Relaxed structures from a DFT study of interstitial H near the interface of pseudomorphic Si0.75Ge0.25 on Si(001)

They can include metastable forms and reference structures, such as a clean host or a free molecule. Learned potentials proposed many of the starting structures, and made any amorphous part.

A periodic cell (Ge30HSi210, charge -1), relaxed in r2SCAN:
241
Lattice="12.174 0 0 0 12.174 0 0 0 32.9198" pbc="T T T"
Si 7.912 0.599 0.692
Si 11.561 1.853 0.697
Si 3.035 3.032 0.715
Si 6.678 4.286 0.694
Ge 10.341 5.475 0.718
Si 1.827 6.684 0.713
Si 5.468 7.925 0.71
Ge 9.119 9.134 0.718
Ge 0.626 10.309 0.695
Si 4.266 11.565 0.719
Ge 0.009 0.025 2.093
Si 3.655 1.215 2.085
Ge 7.306 2.443 2.088
Si 10.965 3.632 2.109
Si 2.404 4.849 2.066
Si 6.102 6.107 2.06
Si 9.747 7.308 2.123
Si 1.227 8.479 2.112
Si 4.854 9.737 2.091
Si 8.469 10.978 2.092
Ge 4.245 5.495 3.444
Si 7.907 6.709 3.442
Si 1.859 0.609 3.472
Si 5.465 1.797 3.467
Si 9.159 3.03 3.481
Si 0.599 4.273 3.463
Si 11.576 7.894 3.48
Si 3.037 9.134 3.47
Si 6.667 10.352 3.466
Ge 10.302 11.567 3.501
Si 6.083 0.002 4.845
Si 3.607 7.317 4.846
Si 7.289 8.515 4.795
Si 10.967 9.708 4.833
Si 2.462 10.972 4.828
Si 9.716 1.244 4.897
Ge 1.205 2.433 4.875
Ge 4.864 3.625 4.883
Ge 8.527 4.877 4.86
Si 12.172 6.074 4.859
Si 7.883 0.642 6.227
Si 1.816 6.678 6.228
Ge 5.475 7.882 6.211
Ge 9.128 9.08 6.207
Ge 0.615 10.365 6.225
Si 4.256 11.613 6.206
Si 11.529 1.825 6.276
Si 3.025 3.048 6.29
Si 6.701 4.252 6.27
Si 10.377 5.464 6.257
Si 12.17 0.025 7.645
Si 3.651 1.222 7.626
Si 7.297 2.438 7.628
Si 10.951 3.649 7.645
Si 2.422 4.876 7.631
Si 6.074 6.052 7.633
Si 9.711 7.248 7.622
Si 1.199 8.493 7.584
Ge 4.875 9.783 7.604
Ge 8.534 10.977 7.615
Si 1.827 0.628 8.995
Si 5.47 1.852 8.988
Si 9.119 3.031 9.006
Si 0.606 4.264 9.009
Si 4.254 5.444 8.996
Si 7.898 6.647 8.984
Ge 11.543 7.915 9.003
Ge 2.996 9.134 8.998
Si 6.706 10.357 9.001
Si 10.373 11.573 9.024
Ge 6.115 0.024 10.381
Si 9.728 1.207 10.368
Si 1.248 2.451 10.369
Si 4.862 3.644 10.388
Si 8.47 4.84 10.367
Si 0.008 6.076 10.386
Ge 3.656 7.27 10.414
Ge 7.308 8.51 10.375
Si 10.945 9.76 10.415
Si 2.37 10.976 10.368
Ge 10.309 5.502 11.748
Si 7.95 0.633 11.788
Ge 11.58 1.798 11.751
Si 3.04 3.055 11.769
Si 6.674 4.25 11.77
Si 1.792 6.678 11.783
Si 5.504 7.866 11.795
Si 9.13 9.155 11.783
Si 0.601 10.343 11.771
Ge 4.212 11.566 11.752
Si 3.587 1.215 13.139
Si 7.3 2.442 13.142
Si 2.412 4.874 13.144
Si 1.232 8.526 13.127
Ge 10.939 3.65 13.194
Si 6.079 6.055 13.173
Si 9.685 7.333 13.152
Ge 4.877 9.707 13.178
Si 8.521 10.969 13.152
Si -0.001 12.135 13.167
Si 1.809 0.586 14.524
Ge 5.457 1.749 14.501
Si 9.07 3.065 14.548
Si 0.635 4.251 14.531
Si 4.208 5.533 14.499
Si 7.895 6.687 14.537
Ge 11.55 7.94 14.514
Si 10.343 11.552 14.52
Si 3.013 9.121 14.552
Si 6.73 10.343 14.552
H 6.434 4.197 14.739
Si 5.139 3.769 15.718
Ge 9.728 1.223 15.912
Ge 1.276 2.439 15.938
Si 8.508 4.882 15.921
Ge 0.029 6.074 15.935
Si 3.639 7.315 15.911
Si 7.318 8.513 15.902
Si 10.945 9.769 15.924
Si 2.429 10.956 15.899
Si 6.078 12.123 15.929
Si 3.214 3.096 17.204
Si 7.878 0.6 17.3
Si 11.579 1.836 17.303
Si 6.736 4.288 17.343
Si 10.334 5.468 17.287
Si 1.868 6.698 17.317
Si 5.483 7.913 17.264
Si 9.13 9.129 17.28
Si 0.608 10.358 17.275
Si 4.246 11.557 17.283
Si 0.007 0.005 18.649
Si 3.661 1.25 18.61
Si 2.47 4.837 18.626
Si 9.746 7.304 18.643
Si 1.222 8.531 18.645
Si 4.865 9.732 18.638
Si 8.516 10.953 18.648
Si 7.305 2.435 18.669
Si 10.962 3.657 18.656
Si 6.089 6.106 18.667
Si 1.848 0.619 19.989
Si 5.473 1.819 20.008
Si 9.14 3.036 20.015
Si 0.631 4.266 19.993
Si 4.26 5.482 20.012
Si 7.92 6.712 20.012
Si 11.57 7.916 20.004
Si 3.045 9.133 20.01
Si 6.69 10.344 20.006
Si 10.35 11.564 20.004
Si 9.748 1.213 21.374
Si 1.226 2.437 21.358
Si 4.875 3.653 21.366
Si 8.525 4.872 21.363
Si 0.009 6.086 21.361
Si 3.649 7.306 21.371
Si 7.309 8.529 21.377
Si 10.96 9.74 21.367
Si 2.441 10.967 21.362
Si 6.087 12.173 21.368
Si 7.916 0.606 22.728
Si 11.577 1.826 22.726
Si 3.047 3.046 22.725
Si 6.7 4.261 22.726
Si 10.353 5.48 22.721
Si 1.825 6.699 22.731
Si 5.479 7.914 22.729
Si 9.136 9.137 22.734
Si 0.614 10.353 22.724
Si 4.263 11.566 22.73
Si 0.006 0.002 24.09
Si 3.655 1.221 24.087
Si 7.308 2.434 24.087
Si 10.961 3.653 24.085
Si 2.435 4.87 24.087
Si 6.089 6.086 24.088
Si 9.742 7.303 24.087
Si 1.216 8.526 24.088
Si 4.871 9.74 24.09
Si 8.526 10.96 24.095
Si 5.481 1.826 25.447
Si 9.134 3.042 25.447
Si 0.61 4.263 25.449
Si 4.262 5.478 25.447
Si 7.916 6.695 25.448
Si 3.044 9.132 25.448
Si 1.83 0.612 25.451
Si 11.565 7.915 25.45
Si 6.697 10.348 25.451
Si 10.353 11.57 25.453
Si 6.086 0 26.811
Si 9.742 1.221 26.815
Si 1.219 2.438 26.812
Si 4.87 3.651 26.808
Si 8.521 4.866 26.809
Si -0.001 6.088 26.812
Si 3.652 7.305 26.806
Si 7.307 8.52 26.809
Si 10.958 9.741 26.812
Si 2.437 10.959 26.81
Si 7.911 0.609 28.171
Si 11.568 1.831 28.176
Si 3.046 3.046 28.171
Si 6.694 4.258 28.171
Si 10.345 5.475 28.171
Si 1.828 6.698 28.17
Si 5.479 7.91 28.165
Si 9.131 9.133 28.172
Si 0.612 10.35 28.17
Si 4.26 11.567 28.174
Si 0.004 0.001 29.531
Si 3.652 1.221 29.536
Si 7.298 2.432 29.535
Si 10.956 3.654 29.541
Si 2.436 4.873 29.531
Si 6.079 6.084 29.529
Si 9.733 7.301 29.528
Si 1.221 8.525 29.532
Si 4.872 9.735 29.525
Si 8.52 10.959 29.534
Si 1.827 0.609 30.897
Si 5.473 1.827 30.904
Si 9.123 3.039 30.896
Si 0.615 4.265 30.895
Si 4.256 5.48 30.901
Si 7.902 6.696 30.886
Si 11.563 7.908 30.881
Si 3.053 9.125 30.892
Si 6.691 10.349 30.892
Si 10.35 11.572 30.889
Si 8.493 4.866 32.242
Si 0.017 6.097 32.249
Si 7.274 8.515 32.246
Si 10.951 9.735 32.225
Si 2.47 10.96 32.245
Si 9.74 1.217 32.263
Si 1.218 2.437 32.258
Si 4.855 3.653 32.267
Si 3.648 7.304 32.27
Si 6.084 12.17 32.262

A periodic cell (Ge30HSi210, charge -1), relaxed in r2SCAN:
241
Lattice="12.174 0 0 0 12.174 0 0 0 32.9198" pbc="T T T"
Si 7.916 0.598 0.692
Si 11.565 1.853 0.696
Si 3.039 3.031 0.714
Si 6.681 4.285 0.695
Ge 10.344 5.474 0.719
Si 1.83 6.683 0.711
Si 5.471 7.924 0.71
Ge 9.122 9.134 0.717
Ge 0.629 10.309 0.694
Si 4.271 11.564 0.717
Ge 0.015 0.025 2.091
Si 3.662 1.213 2.083
Ge 7.311 2.442 2.089
Si 10.969 3.632 2.109
Si 2.409 4.849 2.065
Si 6.106 6.107 2.061
Si 9.75 7.308 2.123
Si 1.23 8.478 2.11
Si 4.858 9.737 2.09
Si 8.475 10.977 2.092
Ge 4.25 5.493 3.444
Si 7.912 6.708 3.443
Si 1.868 0.606 3.47
Si 5.47 1.794 3.467
Si 9.164 3.028 3.482
Si 0.605 4.273 3.463
Si 11.581 7.894 3.479
Si 3.041 9.13 3.467
Si 6.672 10.35 3.465
Ge 10.309 11.566 3.5
Si 3.614 7.316 4.846
Si 7.296 8.515 4.797
Si 10.976 9.709 4.833
Si 2.467 10.967 4.827
Si 6.089 12.172 4.845
Si 9.722 1.24 4.898
Ge 1.216 2.431 4.869
Ge 4.871 3.623 4.883
Ge 8.533 4.875 4.86
Si 0.005 6.076 4.859
Si 7.89 0.634 6.229
Si 1.822 6.681 6.227
Ge 5.48 7.88 6.211
Ge 9.137 9.082 6.205
Ge 0.624 10.361 6.229
Si 4.262 11.602 6.204
Si 11.543 1.821 6.268
Si 3.032 3.046 6.289
Si 6.708 4.249 6.27
Si 10.384 5.464 6.256
Si 0.004 0.025 7.644
Si 3.656 1.212 7.616
Si 7.305 2.433 7.625
Si 10.967 3.644 7.635
Si 2.429 4.878 7.627
Si 6.082 6.05 7.632
Si 9.722 7.252 7.619
Si 1.215 8.494 7.593
Ge 4.883 9.777 7.612
Ge 8.534 10.969 7.625
Si 1.838 0.623 8.995
Si 5.473 1.835 8.977
Si 9.137 3.024 8.99
Si 0.615 4.265 9.005
Si 4.257 5.45 8.991
Si 7.906 6.659 8.976
Ge 11.555 7.913 9.003
Ge 3.014 9.122 9.018
Si 6.712 10.333 9.019
Si 10.379 11.575 9.021
Si 8.494 4.841 10.329
Ge 6.12 0.014 10.381
Si 9.729 1.206 10.369
Si 1.258 2.451 10.363
Si 4.862 3.635 10.356
Si 0.022 6.076 10.388
Ge 3.702 7.266 10.443
Ge 7.284 8.479 10.409
Si 10.953 9.762 10.408
Si 2.387 10.977 10.377
Ge 11.589 1.798 11.742
Si 6.697 4.222 11.689
Ge 10.313 5.507 11.739
Si 7.95 0.624 11.794
Si 3.05 3.056 11.762
Si 1.813 6.677 11.781
Si 9.135 9.157 11.768
Si 0.609 10.341 11.768
Ge 4.23 11.557 11.772
Si 5.549 7.734 11.892
Si 3.613 1.232 13.143
Si 7.312 2.462 13.118
Si 2.424 4.871 13.147
Si 9.714 7.355 13.14
Si 1.253 8.527 13.124
Si 8.53 10.963 13.147
Ge 10.945 3.652 13.179
Ge 4.902 9.666 13.163
Si 0.009 12.136 13.161
Si 6.183 5.806 13.352
H 6.623 4.508 14.31
Si 1.824 0.583 14.515
Ge 5.468 1.843 14.517
Si 9.076 3.083 14.53
Si 0.633 4.258 14.52
Ge 11.57 7.949 14.508
Si 3.032 9.122 14.544
Si 6.725 10.369 14.543
Si 10.349 11.557 14.514
Si 4.196 5.492 14.555
Si 7.954 6.756 14.557
Ge 9.716 1.231 15.899
Ge 1.228 2.425 15.919
Si 4.864 3.695 15.908
Si 8.509 4.904 15.896
Ge 0.016 6.074 15.932
Si 3.634 7.316 15.914
Si 7.323 8.557 15.91
Si 10.948 9.774 15.919
Si 2.432 10.951 15.895
Si 6.077 12.164 15.91
Si 7.875 0.606 17.293
Si 11.552 1.833 17.308
Si 3.08 3.052 17.299
Si 6.692 4.287 17.261
Si 10.321 5.464 17.294
Si 1.853 6.71 17.315
Si 5.484 7.923 17.256
Si 9.134 9.147 17.287
Si 0.608 10.363 17.272
Si 4.252 11.562 17.267
Si 12.172 0.004 18.65
Si 3.654 1.214 18.644
Si 7.293 2.456 18.633
Si 6.087 6.1 18.635
Si 9.742 7.311 18.64
Si 1.214 8.539 18.648
Si 4.866 9.739 18.631
Si 10.953 3.66 18.661
Si 2.442 4.869 18.657
Si 8.516 10.965 18.652
Si 1.827 0.613 20.006
Si 5.479 1.831 20.003
Si 9.121 3.046 20.005
Si 0.61 4.268 20.012
Si 4.268 5.488 20.007
Si 7.911 6.708 19.999
Si 11.562 7.923 20.005
Si 3.044 9.14 20.004
Si 6.688 10.35 20.003
Si 10.344 11.572 20.01
Si 6.087 0.005 21.364
Si 9.736 1.224 21.369
Si 1.218 2.44 21.368
Si 4.871 3.658 21.365
Si 8.518 4.878 21.361
Si -0.001 6.096 21.367
Si 3.65 7.312 21.366
Si 7.3 8.527 21.367
Si 10.952 9.745 21.369
Si 2.435 10.963 21.369
Si 7.912 0.61 22.729
Si 11.564 1.832 22.727
Si 3.044 3.05 22.727
Si 6.696 4.265 22.726
Si 10.345 5.484 22.724
Si 1.825 6.703 22.728
Si 5.476 7.918 22.728
Si 9.126 9.136 22.73
Si 0.607 10.353 22.727
Si 4.261 11.573 22.728
Si 12.172 0.006 24.089
Si 3.652 1.224 24.088
Si 7.304 2.438 24.087
Si 10.955 3.659 24.087
Si 2.433 4.875 24.087
Si 6.085 6.091 24.088
Si 9.737 7.308 24.088
Si 1.215 8.528 24.09
Si 4.869 9.745 24.088
Si 8.52 10.961 24.093
Si 1.825 0.616 25.449
Si 5.478 1.829 25.448
Si 9.13 3.045 25.448
Si 0.607 4.267 25.449
Si 4.26 5.482 25.448
Si 7.912 6.697 25.449
Si 11.563 7.917 25.45
Si 3.042 9.137 25.448
Si 6.694 10.351 25.451
Si 10.348 11.57 25.452
Si 6.084 0.003 26.811
Si 9.739 1.222 26.814
Si 1.217 2.442 26.811
Si 4.869 3.655 26.808
Si 8.519 4.869 26.81
Si 12.172 6.091 26.812
Si 3.651 7.309 26.806
Si 7.305 8.523 26.809
Si 10.956 9.743 26.812
Si 2.434 10.963 26.809
Si 7.909 0.611 28.172
Si 11.567 1.832 28.174
Si 3.045 3.048 28.171
Si 6.692 4.26 28.172
Si 10.344 5.476 28.171
Si 1.827 6.701 28.169
Si 5.478 7.912 28.166
Si 9.13 9.134 28.172
Si 0.611 10.351 28.169
Si 4.258 11.569 28.173
Si 0.005 0.003 29.531
Si 3.652 1.223 29.536
Si 7.299 2.433 29.536
Si 10.956 3.655 29.54
Si 2.437 4.875 29.53
Si 6.079 6.086 29.53
Si 9.733 7.302 29.528
Si 1.221 8.527 29.531
Si 4.872 9.737 29.525
Si 8.521 10.961 29.534
Si 1.828 0.61 30.896
Si 5.475 1.827 30.904
Si 9.125 3.04 30.896
Si 0.616 4.265 30.894
Si 4.257 5.48 30.901
Si 7.903 6.697 30.887
Si 11.564 7.909 30.881
Si 3.054 9.126 30.892
Si 6.692 10.35 30.891
Si 10.352 11.573 30.889
Si 8.496 4.867 32.242
Si 0.019 6.097 32.249
Si 7.276 8.515 32.246
Si 10.954 9.735 32.225
Si 2.473 10.961 32.244
Si 9.743 1.218 32.263
Si 1.22 2.438 32.258
Si 4.858 3.654 32.267
Si 3.65 7.305 32.269
Si 6.087 12.171 32.261

A periodic cell (Ge30HSi210, net moment 1 μB), relaxed in r2SCAN:
241
Lattice="12.174 0 0 0 12.174 0 0 0 32.9198" pbc="T T T"
Si 7.914 0.6 0.691
Si 11.563 1.853 0.695
Si 3.037 3.033 0.713
Si 6.68 4.287 0.692
Ge 10.344 5.476 0.716
Si 1.829 6.685 0.711
Si 5.47 7.926 0.709
Ge 9.121 9.135 0.716
Ge 0.628 10.309 0.694
Si 4.268 11.566 0.717
Ge 0.01 0.025 2.09
Si 3.657 1.216 2.083
Ge 7.307 2.443 2.085
Si 10.966 3.633 2.107
Si 2.405 4.85 2.064
Si 6.104 6.108 2.058
Si 9.748 7.309 2.121
Si 1.228 8.48 2.11
Si 4.855 9.738 2.089
Si 8.471 10.978 2.09
Ge 4.246 5.496 3.441
Si 7.908 6.71 3.439
Si 1.86 0.61 3.47
Si 5.466 1.798 3.463
Si 9.16 3.031 3.478
Si 0.6 4.274 3.461
Si 11.578 7.894 3.477
Si 3.038 9.135 3.467
Si 6.668 10.353 3.463
Ge 10.304 11.568 3.498
Si 6.084 0.003 4.841
Si 3.608 7.318 4.842
Si 7.291 8.516 4.792
Si 10.968 9.709 4.83
Si 2.462 10.973 4.825
Si 9.717 1.245 4.893
Ge 1.205 2.434 4.871
Ge 4.865 3.626 4.878
Ge 8.527 4.878 4.855
Si -0.001 6.076 4.856
Si 7.884 0.642 6.223
Si 1.817 6.68 6.224
Ge 5.475 7.883 6.205
Ge 9.129 9.079 6.203
Ge 0.615 10.366 6.221
Si 4.256 11.615 6.202
Si 11.529 1.825 6.272
Si 3.025 3.049 6.285
Si 6.702 4.253 6.264
Si 10.377 5.464 6.252
Si 12.169 0.025 7.641
Si 3.649 1.224 7.621
Si 7.297 2.439 7.622
Si 10.949 3.651 7.641
Si 2.422 4.876 7.625
Si 6.074 6.053 7.626
Si 9.713 7.247 7.619
Si 1.2 8.496 7.58
Ge 4.876 9.784 7.598
Ge 8.534 10.977 7.61
Si 1.825 0.63 8.99
Si 5.47 1.853 8.98
Si 9.117 3.032 9
Si 0.605 4.266 9.002
Si 4.254 5.445 8.989
Si 7.897 6.646 8.978
Ge 11.545 7.915 8.998
Ge 2.998 9.14 8.993
Si 6.706 10.357 8.994
Si 10.372 11.571 9.02
Ge 6.114 0.025 10.372
Si 9.729 1.209 10.361
Si 1.243 2.453 10.361
Si 4.861 3.645 10.381
Si 8.472 4.841 10.364
Si 0.011 6.077 10.38
Ge 3.653 7.271 10.404
Ge 7.311 8.509 10.368
Si 10.945 9.758 10.41
Si 2.369 10.98 10.366
Ge 11.579 1.798 11.748
Ge 10.31 5.506 11.738
Ge 4.215 11.568 11.748
Si 7.952 0.623 11.777
Si 3.037 3.056 11.756
Si 6.671 4.252 11.766
Si 1.795 6.681 11.78
Si 5.497 7.88 11.781
Si 9.13 9.154 11.78
Si 0.6 10.342 11.765
Si 3.583 1.222 13.128
Si 7.306 2.432 13.126
Si 2.414 4.868 13.135
Si 9.684 7.329 13.147
Si 1.229 8.525 13.123
Si 8.523 10.968 13.149
Ge 10.933 3.655 13.182
Si 6.071 6.073 13.154
Ge 4.874 9.711 13.176
Si 12.171 12.133 13.16
Si 1.813 0.572 14.513
Ge 5.458 1.752 14.495
Si 9.069 3.068 14.547
Si 0.629 4.258 14.52
Si 4.213 5.524 14.499
Si 7.89 6.688 14.535
Ge 11.545 7.944 14.509
Si 3.012 9.116 14.545
Si 6.729 10.345 14.545
Si 10.345 11.552 14.516
H 6.289 4.123 14.908
Si 5.001 3.724 15.817
Ge 9.728 1.223 15.908
Ge 1.249 2.428 15.909
Si 8.517 4.888 15.932
Ge 0.026 6.077 15.928
Si 3.647 7.315 15.911
Si 7.317 8.517 15.902
Si 10.945 9.77 15.922
Si 2.43 10.948 15.898
Si 6.088 12.126 15.931
Si 7.888 0.597 17.302
Si 11.572 1.833 17.311
Si 3.114 3.06 17.273
Si 6.729 4.287 17.343
Si 10.341 5.473 17.295
Si 1.864 6.708 17.308
Si 5.486 7.918 17.264
Si 9.131 9.13 17.279
Si 0.608 10.358 17.273
Si 4.252 11.547 17.275
Si 0.007 0.001 18.65
Si 3.678 1.22 18.631
Si 2.467 4.869 18.644
Si 9.747 7.309 18.645
Si 1.224 8.535 18.646
Si 4.87 9.732 18.642
Si 7.31 2.429 18.666
Si 10.961 3.657 18.657
Si 6.089 6.114 18.666
Si 8.519 10.95 18.651
Si 1.841 0.619 19.996
Si 5.484 1.822 20.018
Si 9.14 3.04 20.019
Si 0.627 4.262 20
Si 4.271 5.487 20.022
Si 7.925 6.709 20.015
Si 11.573 7.917 20.005
Si 3.048 9.135 20.011
Si 6.694 10.343 20.009
Si 10.351 11.562 20.007
Si 9.749 1.212 21.374
Si 1.228 2.438 21.365
Si 4.878 3.654 21.373
Si 8.527 4.873 21.368
Si 0.014 6.09 21.363
Si 3.654 7.311 21.377
Si 7.31 8.527 21.378
Si 10.963 9.74 21.37
Si 2.447 10.967 21.365
Si 6.094 12.17 21.374
Si 7.921 0.606 22.732
Si 11.576 1.827 22.729
Si 3.05 3.047 22.73
Si 6.705 4.261 22.732
Si 10.359 5.479 22.723
Si 1.83 6.7 22.734
Si 5.483 7.915 22.734
Si 9.139 9.135 22.734
Si 0.617 10.355 22.725
Si 4.268 11.568 22.734
Si 0.008 0.003 24.092
Si 3.658 1.221 24.091
Si 7.312 2.433 24.091
Si 10.964 3.654 24.088
Si 2.439 4.872 24.091
Si 6.093 6.087 24.092
Si 9.748 7.304 24.088
Si 1.222 8.528 24.09
Si 4.875 9.741 24.093
Si 8.53 10.958 24.097
Si 9.138 3.043 25.45
Si 7.921 6.694 25.449
Si 1.832 0.613 25.452
Si 5.484 1.827 25.45
Si 0.613 4.264 25.452
Si 4.266 5.479 25.451
Si 11.57 7.917 25.451
Si 3.048 9.134 25.451
Si 6.701 10.348 25.453
Si 10.356 11.569 25.455
Si 6.089 0 26.812
Si 9.745 1.221 26.817
Si 1.222 2.439 26.814
Si 4.874 3.652 26.81
Si 8.525 4.867 26.811
Si 0.003 6.09 26.813
Si 3.655 7.306 26.808
Si 7.312 8.52 26.81
Si 10.961 9.741 26.814
Si 2.44 10.96 26.811
Si 7.914 0.61 28.172
Si 11.571 1.831 28.177
Si 3.05 3.046 28.172
Si 6.697 4.259 28.172
Si 10.349 5.476 28.171
Si 1.831 6.699 28.171
Si 5.483 7.911 28.166
Si 9.134 9.133 28.173
Si 0.615 10.35 28.171
Si 4.263 11.568 28.175
Si 0.007 0.002 29.532
Si 3.654 1.221 29.536
Si 7.301 2.432 29.536
Si 10.959 3.655 29.541
Si 2.439 4.874 29.531
Si 6.082 6.084 29.53
Si 9.736 7.301 29.528
Si 1.224 8.525 29.532
Si 4.875 9.735 29.525
Si 8.523 10.96 29.535
Si 1.83 0.61 30.897
Si 5.476 1.828 30.904
Si 9.126 3.041 30.895
Si 0.618 4.266 30.895
Si 4.258 5.481 30.9
Si 7.905 6.697 30.886
Si 11.566 7.909 30.881
Si 3.056 9.126 30.892
Si 6.693 10.35 30.891
Si 10.353 11.573 30.889
Si 8.496 4.867 32.241
Si 0.019 6.098 32.249
Si 7.276 8.515 32.245
Si 10.953 9.736 32.224
Si 2.473 10.96 32.243
Si 9.742 1.218 32.262
Si 1.22 2.438 32.258
Si 4.857 3.654 32.266
Si 3.65 7.304 32.269
Si 6.086 12.171 32.261
